Relaxed structures from a DFT study of these cases:
- dicarbonyl(methylcyclopentadienyl)(nitrosyl)molybdenum adsorbed on bare Mo(110)
- the reaction Mo(MeCp)(CO)2(NO) → O* + C8H7MoNO2* (Mo(MeCp)(CO)2(NO) = dicarbonyl(methylcyclopentadienyl)(nitrosyl)molybdenum) on bare Mo(110)
- the reaction Mo(MeCp)(CO)2(NO) → Mo(MeCp)(CO)2* + NO* (Mo(MeCp)(CO)2(NO) = dicarbonyl(methylcyclopentadienyl)(nitrosyl)molybdenum) on bare Mo(110)

They can include metastable forms and reference structures, such as a clean host or a free molecule. Learned potentials proposed many of the starting structures, and made any amorphous part.

A slab (C8H7Mo65NO3), relaxed in r2SCAN+rVV10 with the first 32 atoms held:
84
Lattice="10.8912 0 0 -3.6304 10.2683 0 0 0 27.5" pbc="T T F"
Mo 0.908 1.284 6
Mo 3.63 1.284 6
Mo 6.353 1.284 6
Mo 9.076 1.284 6
Mo 0 3.851 6
Mo 2.723 3.851 6
Mo 5.446 3.851 6
Mo 8.168 3.851 6
Mo -0.908 6.418 6
Mo 1.815 6.418 6
Mo 4.538 6.418 6
Mo 7.261 6.418 6
Mo -1.815 8.985 6
Mo 0.908 8.985 6
Mo 3.63 8.985 6
Mo 6.353 8.985 6
Mo 0 0 8.223
Mo 2.723 0 8.223
Mo 5.446 0 8.223
Mo 8.168 0 8.223
Mo -0.908 2.567 8.223
Mo 1.815 2.567 8.223
Mo 4.538 2.567 8.223
Mo 7.261 2.567 8.223
Mo -1.815 5.134 8.223
Mo 0.908 5.134 8.223
Mo 3.63 5.134 8.223
Mo 6.353 5.134 8.223
Mo -2.723 7.701 8.223
Mo 0 7.701 8.223
Mo 2.723 7.701 8.223
Mo 5.446 7.701 8.223
Mo 6.384 1.315 10.424
Mo 9.083 1.3 10.436
Mo 8.191 3.87 10.424
Mo -0.921 6.387 10.419
Mo 1.802 6.404 10.434
Mo 0.888 8.945 10.416
Mo 0.926 1.274 10.47
Mo 3.616 1.293 10.468
Mo 0.015 3.84 10.46
Mo 2.733 3.839 10.465
Mo 5.454 3.855 10.464
Mo 4.505 6.431 10.458
Mo 7.246 6.429 10.453
Mo -1.816 8.974 10.467
Mo 3.616 8.998 10.513
Mo 6.331 9.012 10.456
Mo 5.362 0.067 12.541
Mo -1.805 5.131 12.547
Mo 1.878 2.517 12.618
Mo 7.313 2.619 12.599
Mo 9.967 2.551 12.571
Mo 6.358 5.143 12.554
Mo 0.916 5.152 12.572
Mo 3.63 5.15 12.581
Mo -0.008 7.65 12.595
Mo 8.155 7.689 12.555
Mo 7.232 10.262 12.579
Mo 4.522 2.628 12.691
Mo 5.491 7.662 12.66
Mo -0.951 10.246 12.703
Mo 8.186 0.027 12.769
Mo 2.675 7.68 12.761
N 6.594 0.974 13.96
C 1.157 8.857 14.075
O 6.112 2.31 14.272
C 4.316 8.455 14.318
O -0.169 8.83 14.347
O 5.307 7.784 14.772
Mo 2.786 9.547 15.008
H 0.044 7.646 16.484
H 1.429 6.552 16.585
H 4.154 0.092 16.842
H 6.397 1.574 16.937
C 1.532 9.984 16.94
C 6.346 0.497 17
C 0.966 7.436 17.025
C 1.894 8.603 16.985
H 3.912 7.65 17.067
C 3.315 8.55 17.056
C 3.823 9.88 17.078
H 4.866 10.158 17.101
H 0.709 7.203 18.062

A slab (C8H7Mo65NO3), relaxed in r2SCAN+rVV10 with the first 32 atoms held:
84
Lattice="10.8912 0 0 -3.6304 10.2683 0 0 0 27.5" pbc="T T F"
Mo 0.908 1.284 6
Mo 3.63 1.284 6
Mo 6.353 1.284 6
Mo 9.076 1.284 6
Mo 0 3.851 6
Mo 2.723 3.851 6
Mo 5.446 3.851 6
Mo 8.168 3.851 6
Mo -0.908 6.418 6
Mo 1.815 6.418 6
Mo 4.538 6.418 6
Mo 7.261 6.418 6
Mo -1.815 8.985 6
Mo 0.908 8.985 6
Mo 3.63 8.985 6
Mo 6.353 8.985 6
Mo 0 0 8.223
Mo 2.723 0 8.223
Mo 5.446 0 8.223
Mo 8.168 0 8.223
Mo -0.908 2.567 8.223
Mo 1.815 2.567 8.223
Mo 4.538 2.567 8.223
Mo 7.261 2.567 8.223
Mo -1.815 5.134 8.223
Mo 0.908 5.134 8.223
Mo 3.63 5.134 8.223
Mo 6.353 5.134 8.223
Mo -2.723 7.701 8.223
Mo 0 7.701 8.223
Mo 2.723 7.701 8.223
Mo 5.446 7.701 8.223
Mo 0.886 1.258 10.426
Mo 3.615 1.283 10.446
Mo 9.075 1.291 10.449
Mo -0.01 3.83 10.437
Mo 2.692 3.817 10.422
Mo 4.561 6.451 10.419
Mo -1.81 8.983 10.445
Mo 3.65 9.002 10.449
Mo 6.37 9.017 10.43
Mo 6.348 1.293 10.471
Mo 5.459 3.835 10.454
Mo 8.151 3.856 10.465
Mo -0.878 6.393 10.475
Mo 1.842 6.399 10.482
Mo 7.269 6.419 10.454
Mo 0.941 8.961 10.492
Mo 3.733 5.083 12.507
Mo 5.354 0.056 12.622
Mo 1.768 2.528 12.582
Mo -0.892 2.575 12.565
Mo 7.193 2.626 12.587
Mo -1.811 5.133 12.58
Mo -2.672 7.701 12.575
Mo 5.528 7.677 12.57
Mo -0.907 10.235 12.572
Mo 4.536 10.205 12.638
Mo 7.241 10.262 12.553
Mo 4.536 2.502 12.717
Mo 6.427 5.141 12.724
Mo -0.062 7.744 12.665
Mo 0.929 5.112 12.764
Mo 2.796 7.697 12.827
O 3.077 9.475 13.841
N 1.194 6.872 13.924
C 2.553 4.084 14.051
C 4.288 6.478 14.082
O 2.944 2.821 14.333
O 5.606 6.527 14.363
Mo 2.574 5.875 14.944
H 1.555 2.724 16.438
H 0.089 3.71 16.524
H 3.987 3.986 16.846
C 1.901 4.776 16.94
C 3.329 4.84 16.921
H 4.737 6.568 16.92
C 1.068 3.54 16.974
C 1.428 6.117 16.985
C 3.723 6.2 16.955
H 0.389 6.413 16.966
C 2.545 6.997 16.994
H 2.506 8.076 16.987
H 0.914 3.223 18.009

A slab (C8H7Mo65NO3), relaxed in r2SCAN+rVV10 with the first 32 atoms held:
84
Lattice="10.8912 0 0 -3.6304 10.2683 0 0 0 27.5" pbc="T T F"
Mo 0.908 1.284 6
Mo 3.63 1.284 6
Mo 6.353 1.284 6
Mo 9.076 1.284 6
Mo 0 3.851 6
Mo 2.723 3.851 6
Mo 5.446 3.851 6
Mo 8.168 3.851 6
Mo -0.908 6.418 6
Mo 1.815 6.418 6
Mo 4.538 6.418 6
Mo 7.261 6.418 6
Mo -1.815 8.985 6
Mo 0.908 8.985 6
Mo 3.63 8.985 6
Mo 6.353 8.985 6
Mo 0 0 8.223
Mo 2.723 0 8.223
Mo 5.446 0 8.223
Mo 8.168 0 8.223
Mo -0.908 2.567 8.223
Mo 1.815 2.567 8.223
Mo 4.538 2.567 8.223
Mo 7.261 2.567 8.223
Mo -1.815 5.134 8.223
Mo 0.908 5.134 8.223
Mo 3.63 5.134 8.223
Mo 6.353 5.134 8.223
Mo -2.723 7.701 8.223
Mo 0 7.701 8.223
Mo 2.723 7.701 8.223
Mo 5.446 7.701 8.223
Mo 0.892 1.242 10.424
Mo 9.057 1.275 10.44
Mo -0.034 3.819 10.389
Mo 5.444 3.881 10.44
Mo 7.281 6.43 10.435
Mo 4.559 6.454 10.429
Mo 3.637 9.011 10.427
Mo 3.608 1.265 10.46
Mo 6.326 1.294 10.483
Mo 2.718 3.842 10.469
Mo 8.149 3.863 10.46
Mo -0.879 6.398 10.481
Mo 1.823 6.429 10.47
Mo -1.806 8.947 10.459
Mo 0.909 8.982 10.512
Mo 6.36 8.981 10.454
Mo 5.443 7.725 12.543
Mo 5.487 0.018 12.64
Mo 8.139 0.003 12.583
Mo 1.647 2.496 12.6
Mo 7.342 2.543 12.6
Mo 9.922 2.548 12.583
Mo -1.792 5.107 12.581
Mo 3.663 5.226 12.6
Mo -2.664 7.702 12.578
Mo 7.268 10.241 12.558
Mo 4.571 2.665 12.698
Mo 0.845 4.962 12.659
Mo 6.358 5.15 12.695
Mo 0.017 7.709 12.695
Mo 2.756 7.764 12.684
Mo -0.891 10.252 12.689
C 3.063 1.948 13.997
N 2.112 5.727 13.955
O 3.985 0.938 14.221
C 4.937 4.245 14.241
O 1.646 7.084 14.301
O 6.054 4.682 14.726
Mo 3.017 3.944 14.822
H 1.173 1.067 16.177
H 2.839 0.56 16.492
H 0.55 3.759 16.62
C 1.625 3.789 16.719
C 2.044 1.231 16.814
C 2.482 2.653 16.773
C 2.427 4.963 16.822
H 2.064 5.979 16.776
H 4.709 2.529 16.879
C 3.82 3.141 16.854
C 3.783 4.567 16.904
H 4.641 5.219 16.953
H 1.768 0.966 17.838

A slab (C8H7Mo65NO3), relaxed in r2SCAN+rVV10 with the first 32 atoms held:
84
Lattice="10.8912 0 0 -3.6304 10.2683 0 0 0 27.5" pbc="T T F"
Mo 0.908 1.284 6
Mo 3.63 1.284 6
Mo 6.353 1.284 6
Mo 9.076 1.284 6
Mo 0 3.851 6
Mo 2.723 3.851 6
Mo 5.446 3.851 6
Mo 8.168 3.851 6
Mo -0.908 6.418 6
Mo 1.815 6.418 6
Mo 4.538 6.418 6
Mo 7.261 6.418 6
Mo -1.815 8.985 6
Mo 0.908 8.985 6
Mo 3.63 8.985 6
Mo 6.353 8.985 6
Mo 0 0 8.223
Mo 2.723 0 8.223
Mo 5.446 0 8.223
Mo 8.168 0 8.223
Mo -0.908 2.567 8.223
Mo 1.815 2.567 8.223
Mo 4.538 2.567 8.223
Mo 7.261 2.567 8.223
Mo -1.815 5.134 8.223
Mo 0.908 5.134 8.223
Mo 3.63 5.134 8.223
Mo 6.353 5.134 8.223
Mo -2.723 7.701 8.223
Mo 0 7.701 8.223
Mo 2.723 7.701 8.223
Mo 5.446 7.701 8.223
Mo 0.885 1.258 10.426
Mo 3.615 1.283 10.446
Mo 9.075 1.291 10.449
Mo -0.011 3.83 10.437
Mo 2.692 3.817 10.421
Mo 4.561 6.452 10.419
Mo -1.81 8.983 10.445
Mo 3.65 9.002 10.449
Mo 6.37 9.016 10.43
Mo 6.348 1.294 10.472
Mo 5.459 3.836 10.454
Mo 8.151 3.856 10.465
Mo -0.878 6.394 10.474
Mo 1.841 6.399 10.482
Mo 7.269 6.418 10.454
Mo 0.941 8.961 10.493
Mo 3.734 5.083 12.506
Mo 5.355 0.055 12.622
Mo 1.766 2.528 12.581
Mo -0.892 2.575 12.565
Mo 7.192 2.627 12.587
Mo -1.812 5.134 12.58
Mo -2.672 7.702 12.575
Mo 5.528 7.678 12.571
Mo -0.908 10.235 12.572
Mo 4.536 10.207 12.638
Mo 7.241 10.262 12.554
Mo 4.534 2.503 12.717
Mo 6.426 5.142 12.725
Mo -0.062 7.744 12.665
Mo 0.929 5.112 12.762
Mo 2.796 7.696 12.829
O 3.078 9.474 13.841
N 1.194 6.87 13.925
C 2.556 4.082 14.047
C 4.287 6.479 14.084
O 2.941 2.817 14.332
O 5.605 6.528 14.365
Mo 2.573 5.871 14.944
H 1.405 2.763 16.368
H -0.012 3.81 16.513
H 3.902 3.906 16.824
C 0.967 3.583 16.938
C 1.852 4.783 16.926
C 3.281 4.786 16.909
H 4.762 6.452 16.927
C 1.437 6.142 16.987
C 3.733 6.127 16.957
H 0.411 6.482 16.97
C 2.589 6.974 17.004
H 2.597 8.054 17.012
H 0.818 3.24 17.965

A slab (C8H7Mo65NO3), relaxed in r2SCAN+rVV10 with the first 32 atoms held:
84
Lattice="10.8912 0 0 -3.6304 10.2683 0 0 0 27.5" pbc="T T F"
Mo 0.908 1.284 6
Mo 3.63 1.284 6
Mo 6.353 1.284 6
Mo 9.076 1.284 6
Mo 0 3.851 6
Mo 2.723 3.851 6
Mo 5.446 3.851 6
Mo 8.168 3.851 6
Mo -0.908 6.418 6
Mo 1.815 6.418 6
Mo 4.538 6.418 6
Mo 7.261 6.418 6
Mo -1.815 8.985 6
Mo 0.908 8.985 6
Mo 3.63 8.985 6
Mo 6.353 8.985 6
Mo 0 0 8.223
Mo 2.723 0 8.223
Mo 5.446 0 8.223
Mo 8.168 0 8.223
Mo -0.908 2.567 8.223
Mo 1.815 2.567 8.223
Mo 4.538 2.567 8.223
Mo 7.261 2.567 8.223
Mo -1.815 5.134 8.223
Mo 0.908 5.134 8.223
Mo 3.63 5.134 8.223
Mo 6.353 5.134 8.223
Mo -2.723 7.701 8.223
Mo 0 7.701 8.223
Mo 2.723 7.701 8.223
Mo 5.446 7.701 8.223
Mo 0.9 1.269 10.437
Mo 3.598 1.251 10.42
Mo 5.465 3.893 10.421
Mo -0.898 6.411 10.449
Mo 4.55 6.429 10.438
Mo 7.275 6.446 10.423
Mo -1.837 8.961 10.423
Mo 6.373 1.27 10.462
Mo 9.059 1.29 10.47
Mo 0.024 3.821 10.455
Mo 2.734 3.843 10.507
Mo 8.169 3.861 10.467
Mo 1.851 6.404 10.457
Mo 0.898 8.98 10.466
Mo 3.618 8.998 10.47
Mo 6.339 8.995 10.46
Mo 4.627 2.507 12.502
Mo -2.724 7.703 12.547
Mo 0.021 0.019 12.573
Mo 8.105 0.046 12.613
Mo -0.907 2.568 12.572
Mo -1.799 5.141 12.559
Mo 0.853 5.173 12.647
Mo 6.36 5.192 12.595
Mo 0 7.686 12.559
Mo 2.721 7.701 12.572
Mo 5.436 7.675 12.573
Mo -0.96 10.245 12.59
Mo 7.317 2.588 12.709
Mo 1.816 10.21 12.708
Mo 1.828 2.519 12.795
Mo 3.687 5.135 12.803
C 3.478 1.492 14.049
C 5.201 3.919 14.066
N 2.064 4.322 14.123
O 3.871 0.228 14.333
O 6.526 3.975 14.333
O 1.047 5.049 14.698
Mo 3.537 3.268 14.989
H 2.497 0.089 16.397
H 1.076 1.12 16.618
H 4.997 1.256 16.71
C 4.373 2.125 16.857
C 4.814 3.471 16.928
H 5.836 3.808 16.851
C 2.075 0.896 16.995
C 2.947 2.105 16.963
C 2.522 3.457 17.091
H 1.495 3.79 17.134
C 3.666 4.3 17.076
H 3.662 5.378 17.124
H 1.974 0.539 18.024

A slab (C8H7Mo65NO3), relaxed in r2SCAN+rVV10 with the first 32 atoms held:
84
Lattice="10.8912 0 0 -3.6304 10.2683 0 0 0 27.5" pbc="T T F"
Mo 0.908 1.284 6
Mo 3.63 1.284 6
Mo 6.353 1.284 6
Mo 9.076 1.284 6
Mo 0 3.851 6
Mo 2.723 3.851 6
Mo 5.446 3.851 6
Mo 8.168 3.851 6
Mo -0.908 6.418 6
Mo 1.815 6.418 6
Mo 4.538 6.418 6
Mo 7.261 6.418 6
Mo -1.815 8.985 6
Mo 0.908 8.985 6
Mo 3.63 8.985 6
Mo 6.353 8.985 6
Mo 0 0 8.223
Mo 2.723 0 8.223
Mo 5.446 0 8.223
Mo 8.168 0 8.223
Mo -0.908 2.567 8.223
Mo 1.815 2.567 8.223
Mo 4.538 2.567 8.223
Mo 7.261 2.567 8.223
Mo -1.815 5.134 8.223
Mo 0.908 5.134 8.223
Mo 3.63 5.134 8.223
Mo 6.353 5.134 8.223
Mo -2.723 7.701 8.223
Mo 0 7.701 8.223
Mo 2.723 7.701 8.223
Mo 5.446 7.701 8.223
Mo 0.877 1.298 10.444
Mo 3.595 1.256 10.43
Mo 6.336 1.256 10.416
Mo -0.887 6.446 10.429
Mo 4.558 6.434 10.41
Mo 7.29 6.439 10.431
Mo 0.907 8.965 10.431
Mo 6.357 9.002 10.448
Mo 9.064 1.3 10.48
Mo 0.003 3.844 10.502
Mo 2.73 3.838 10.473
Mo 5.463 3.859 10.459
Mo 8.184 3.871 10.459
Mo 1.848 6.402 10.481
Mo -1.822 8.993 10.457
Mo 3.619 8.981 10.464
Mo 2.686 0.004 12.537
Mo 4.534 2.477 12.546
Mo 10.867 0.048 12.589
Mo 0.876 5.19 12.576
Mo 6.353 5.251 12.614
Mo -2.706 7.697 12.566
Mo -0.001 7.7 12.564
Mo 2.757 7.659 12.59
Mo 5.447 7.701 12.587
Mo 4.57 10.211 12.587
Mo 7.207 2.434 12.661
Mo 9.978 2.578 12.685
Mo 3.706 5.13 12.733
Mo -1.775 5.2 12.66
Mo 1.811 10.231 12.682
Mo 1.841 2.61 12.791
N 7.393 4.043 13.889
C 3.387 3.649 14.125
C 5.692 1.574 14.303
O 8.824 3.924 14.27
O 2.368 3.064 14.738
O 5.68 0.382 14.756
Mo 5.545 3.495 14.812
H 3.521 6.246 16.141
H 2.5 4.835 16.462
H 6.259 5.952 16.473
C 5.941 4.933 16.636
H 7.872 3.804 16.676
C 6.795 3.795 16.759
C 4.594 4.497 16.752
C 3.39 5.374 16.783
C 5.981 2.653 16.937
C 4.624 3.077 16.908
H 6.323 1.634 17.031
H 3.754 2.44 16.977
H 3.227 5.727 17.805

A slab (C8H7Mo65NO3), relaxed in r2SCAN+rVV10 with the first 32 atoms held:
84
Lattice="10.8912 0 0 -3.6304 10.2683 0 0 0 27.5" pbc="T T F"
Mo 0.908 1.284 6
Mo 3.63 1.284 6
Mo 6.353 1.284 6
Mo 9.076 1.284 6
Mo 0 3.851 6
Mo 2.723 3.851 6
Mo 5.446 3.851 6
Mo 8.168 3.851 6
Mo -0.908 6.418 6
Mo 1.815 6.418 6
Mo 4.538 6.418 6
Mo 7.261 6.418 6
Mo -1.815 8.985 6
Mo 0.908 8.985 6
Mo 3.63 8.985 6
Mo 6.353 8.985 6
Mo 0 0 8.223
Mo 2.723 0 8.223
Mo 5.446 0 8.223
Mo 8.168 0 8.223
Mo -0.908 2.567 8.223
Mo 1.815 2.567 8.223
Mo 4.538 2.567 8.223
Mo 7.261 2.567 8.223
Mo -1.815 5.134 8.223
Mo 0.908 5.134 8.223
Mo 3.63 5.134 8.223
Mo 6.353 5.134 8.223
Mo -2.723 7.701 8.223
Mo 0 7.701 8.223
Mo 2.723 7.701 8.223
Mo 5.446 7.701 8.223
Mo 3.618 1.28 10.441
Mo 6.379 1.319 10.416
Mo 9.077 1.302 10.441
Mo 8.18 3.883 10.422
Mo -0.911 6.398 10.427
Mo 1.79 6.418 10.42
Mo 7.263 6.413 10.438
Mo 0.905 8.968 10.45
Mo 6.353 8.995 10.438
Mo 0.925 1.268 10.458
Mo 0.002 3.839 10.458
Mo 2.722 3.844 10.467
Mo 5.461 3.857 10.474
Mo 4.51 6.422 10.483
Mo -1.801 8.972 10.473
Mo 3.628 8.991 10.51
Mo 5.401 0.182 12.561
Mo 1.832 2.507 12.59
Mo 7.327 2.492 12.634
Mo 9.991 2.538 12.563
Mo 9.042 5.108 12.564
Mo 0.904 5.174 12.577
Mo 3.499 5.229 12.626
Mo 5.548 7.613 12.642
Mo 0.005 7.66 12.629
Mo 8.155 7.658 12.56
Mo -3.612 10.226 12.581
Mo 4.43 2.629 12.675
Mo 6.363 5.025 12.66
Mo 4.635 10.17 12.72
Mo -0.937 10.261 12.711
Mo 2.674 7.72 12.777
O 4.871 4.274 13.807
N 6.912 0.992 13.868
C 1.206 8.972 14.059
C 4.304 8.406 14.286
O -0.119 8.909 14.344
O 5.258 7.654 14.719
Mo 2.889 9.648 14.959
H 4.069 6.722 16.648
H 2.317 6.497 16.748
H 4.844 1.095 16.778
C 5.593 0.325 16.883
C 6.999 0.521 16.949
H 7.51 1.47 16.885
H 0.752 8.716 16.886
C 1.72 9.19 16.94
C 2.965 8.514 17.048
C 3.984 9.515 17.042
H 5.046 9.32 17.07
C 3.165 7.041 17.167
H 3.261 6.759 18.219

A slab (C8H7Mo65NO3), relaxed in r2SCAN+rVV10 with the first 32 atoms held:
84
Lattice="10.8912 0 0 -3.6304 10.2683 0 0 0 27.5" pbc="T T F"
Mo 0.908 1.284 6
Mo 3.63 1.284 6
Mo 6.353 1.284 6
Mo 9.076 1.284 6
Mo 0 3.851 6
Mo 2.723 3.851 6
Mo 5.446 3.851 6
Mo 8.168 3.851 6
Mo -0.908 6.418 6
Mo 1.815 6.418 6
Mo 4.538 6.418 6
Mo 7.261 6.418 6
Mo -1.815 8.985 6
Mo 0.908 8.985 6
Mo 3.63 8.985 6
Mo 6.353 8.985 6
Mo 0 0 8.223
Mo 2.723 0 8.223
Mo 5.446 0 8.223
Mo 8.168 0 8.223
Mo -0.908 2.567 8.223
Mo 1.815 2.567 8.223
Mo 4.538 2.567 8.223
Mo 7.261 2.567 8.223
Mo -1.815 5.134 8.223
Mo 0.908 5.134 8.223
Mo 3.63 5.134 8.223
Mo 6.353 5.134 8.223
Mo -2.723 7.701 8.223
Mo 0 7.701 8.223
Mo 2.723 7.701 8.223
Mo 5.446 7.701 8.223
Mo 0.891 1.233 10.4
Mo 2.729 3.87 10.434
Mo 5.449 3.868 10.436
Mo 4.559 6.438 10.43
Mo -1.814 8.966 10.431
Mo 6.359 8.968 10.445
Mo 3.633 1.28 10.476
Mo 6.34 1.297 10.495
Mo 9.06 1.284 10.471
Mo -0.009 3.851 10.461
Mo 8.153 3.852 10.457
Mo -0.892 6.401 10.47
Mo 1.819 6.413 10.489
Mo 7.271 6.411 10.455
Mo 0.887 9 10.453
Mo 3.614 8.984 10.456
Mo 1.716 2.535 12.493
Mo -0.899 2.586 12.549
Mo 2.709 7.757 12.538
Mo -1.785 5.127 12.596
Mo 3.654 5.141 12.634
Mo 6.348 5.117 12.571
Mo -2.7 7.692 12.571
Mo 0.034 7.705 12.601
Mo 5.447 7.711 12.584
Mo -3.535 10.236 12.56
Mo 4.671 10.19 12.645
Mo 7.198 2.586 12.686
Mo 4.505 2.679 12.693
Mo 0.912 5.191 12.722
Mo -0.889 10.246 12.662
Mo 5.364 0.084 12.787
N 6.906 0.64 13.899
C 2.736 3.524 14.022
O 7.925 1.433 14.345
O 2.422 4.78 14.371
Mo 3.233 1.633 14.79
C 5.042 2.302 15.22
H 0.501 0.133 15.31
C 1.357 0.561 15.818
O 5.944 2.693 15.844
H -0.887 9.092 15.996
H 0.735 2.681 16.152
C -1.105 10.127 16.211
C 1.463 1.896 16.298
C 3.343 0.758 16.943
C 2.685 2.029 17.015
H 2.796 4.148 17.284
H 4.301 0.526 17.384
C 3.14 3.234 17.769
H 4.227 3.271 17.839
H 2.738 3.217 18.785

A slab (C8H7Mo65NO3), relaxed in r2SCAN+rVV10 with the first 32 atoms held:
84
Lattice="10.8912 0 0 -3.6304 10.2683 0 0 0 27.5" pbc="T T F"
Mo 0.908 1.284 6
Mo 3.63 1.284 6
Mo 6.353 1.284 6
Mo 9.076 1.284 6
Mo 0 3.851 6
Mo 2.723 3.851 6
Mo 5.446 3.851 6
Mo 8.168 3.851 6
Mo -0.908 6.418 6
Mo 1.815 6.418 6
Mo 4.538 6.418 6
Mo 7.261 6.418 6
Mo -1.815 8.985 6
Mo 0.908 8.985 6
Mo 3.63 8.985 6
Mo 6.353 8.985 6
Mo 0 0 8.223
Mo 2.723 0 8.223
Mo 5.446 0 8.223
Mo 8.168 0 8.223
Mo -0.908 2.567 8.223
Mo 1.815 2.567 8.223
Mo 4.538 2.567 8.223
Mo 7.261 2.567 8.223
Mo -1.815 5.134 8.223
Mo 0.908 5.134 8.223
Mo 3.63 5.134 8.223
Mo 6.353 5.134 8.223
Mo -2.723 7.701 8.223
Mo 0 7.701 8.223
Mo 2.723 7.701 8.223
Mo 5.446 7.701 8.223
Mo 0.9 1.269 10.437
Mo 3.598 1.251 10.42
Mo 5.466 3.893 10.42
Mo -0.898 6.411 10.449
Mo 4.55 6.429 10.437
Mo 7.275 6.446 10.424
Mo -1.837 8.962 10.423
Mo 6.373 1.27 10.461
Mo 9.058 1.291 10.471
Mo 0.024 3.822 10.456
Mo 2.734 3.843 10.507
Mo 8.169 3.862 10.467
Mo 1.851 6.404 10.457
Mo 0.898 8.981 10.467
Mo 3.618 8.998 10.47
Mo 6.338 8.995 10.46
Mo 4.628 2.506 12.5
Mo 8.167 7.702 12.547
Mo 0.021 0.018 12.572
Mo 8.104 0.046 12.613
Mo -0.908 2.57 12.573
Mo -1.799 5.14 12.559
Mo 0.855 5.172 12.649
Mo 6.359 5.191 12.596
Mo -0.001 7.685 12.559
Mo 2.721 7.701 12.572
Mo 5.435 7.676 12.572
Mo -0.962 10.245 12.594
Mo 7.316 2.589 12.712
Mo 1.816 10.209 12.708
Mo 1.829 2.516 12.795
Mo 3.685 5.138 12.795
C 3.483 1.489 14.05
C 5.198 3.925 14.059
N 2.061 4.317 14.125
O 3.877 0.224 14.33
O 6.519 3.978 14.342
O 1.05 5.046 14.705
Mo 3.542 3.269 14.984
H 0.472 3.575 16.64
H 0.705 1.823 16.736
H 5.687 2.037 16.706
H 3.256 0.892 16.82
C 3.462 1.948 16.906
C 4.748 2.55 16.854
H 5.357 4.695 16.92
C 4.571 3.956 16.959
C 2.48 2.972 17.063
C 3.179 4.214 17.089
H 2.714 5.188 17.142
C 1.004 2.78 17.164
H 0.692 2.796 18.212
